Relaxed structures: P42/mnm TaO2(110) on I4/mmm Sr3Ti2O7(001)

4 cells of TaO2(110) on 5 of Sr3Ti2O7(001), with [001] along [1-10]; the film is strained by −1.6% and −3.5% in the plane and +1.3% along its normal. The learned potential PET-MAD placed the film on the substrate, for up to three pairs of terminations. DFT then relaxed up to 6 Å on each side of the interface, with the rest of the substrate held and the rest of the film rigid, and the same atoms of each slab alone.

The strained slab of P42/mnm TaO2(110) alone (64 O and 32 Ta atoms), relaxed in r2SCAN+rVV10:
96
Lattice="3.896 3.896 0 -11.6881 7.7921 0 0 0 26.88" pbc="T T F"
O 0.008 1.945 6.611
O 2.356 3.541 6.609
O -6.423 4.515 6.621
O -4.829 6.814 6.619
O -0.205 4.219 7.755
O -2.297 6.168 7.836
O -7.074 7.05 7.844
O -9.108 9.069 7.772
O -5.151 9.1 7.847
Ta -0.763 0.791 7.929
O -2.244 2.227 7.907
Ta 1.182 2.743 7.913
O -4.13 4.212 7.859
Ta -5.586 5.631 7.932
Ta -3.717 7.658 7.936
O -7.083 11.037 7.902
Ta -2.154 4.232 8.289
Ta -0.33 6.123 8.327
Ta -7.149 9.026 8.264
Ta -9.004 7.164 8.358
O 0.196 1.799 9.486
O 2.165 3.694 9.484
O -6.587 4.688 9.49
O -4.654 6.661 9.49
O -2.205 4.169 10.125
O -7.072 9.109 10.1
O -0.265 6.164 10.157
O -9.06 7.106 10.181
O -4.536 4.571 11.528
O -6.714 6.745 11.458
O -9.435 9.428 11.483
O -1.8 1.809 11.585
Ta 0.258 1.819 11.584
Ta 2.121 3.662 11.584
O 0.117 3.86 11.561
Ta -6.558 4.741 11.599
Ta -4.699 6.595 11.598
O -2.648 6.589 11.563
O -4.718 8.662 11.62
O -7.497 11.454 11.621
Ta -3.143 3.215 11.733
Ta -1.296 5.191 11.73
Ta -8.031 8.13 11.737
Ta -6.147 10.022 11.726
O -2.22 4.207 13.222
O -0.272 6.155 13.222
O -9.039 7.129 13.222
O -7.09 9.077 13.222
O 0.218 1.77 13.684
O 2.166 3.718 13.684
O -6.6 4.692 13.684
O -4.652 6.64 13.684
Ta -0.76 0.798 15.163
Ta 1.188 2.746 15.163
Ta -5.63 5.668 15.163
Ta -3.682 7.616 15.163
O -2.137 2.18 15.342
O -0.189 4.128 15.342
Ta -2.218 4.209 15.253
Ta -0.27 6.157 15.253
O -7.007 7.05 15.342
Ta -9.036 7.131 15.253
O -5.059 8.998 15.342
Ta -7.088 9.079 15.253
O -4.247 4.293 15.363
O -2.299 6.241 15.363
O -9.117 9.163 15.363
O -7.169 11.111 15.363
O 0.209 1.78 16.745
O 2.157 3.728 16.745
O -6.609 4.702 16.745
O -4.661 6.65 16.745
O -2.201 4.19 17.42
O -0.253 6.138 17.42
O -9.019 7.112 17.42
O -7.071 9.06 17.42
Ta 0.227 1.756 18.583
Ta 2.175 3.704 18.583
Ta -6.591 4.678 18.583
Ta -4.643 6.626 18.583
Ta -3.175 3.21 18.943
Ta -1.227 5.158 18.943
Ta -8.045 8.08 18.943
Ta -6.097 10.028 18.943
O -1.729 1.765 19.107
O 0.219 3.713 19.107
O -4.628 4.662 19.067
O -6.599 6.635 19.107
O -2.68 6.61 19.067
O -4.651 8.583 19.107
O -9.498 9.532 19.067
O -7.55 11.48 19.067
O -2.219 4.203 20.25
O -0.271 6.151 20.25
O -9.037 7.125 20.25
O -7.089 9.073 20.25
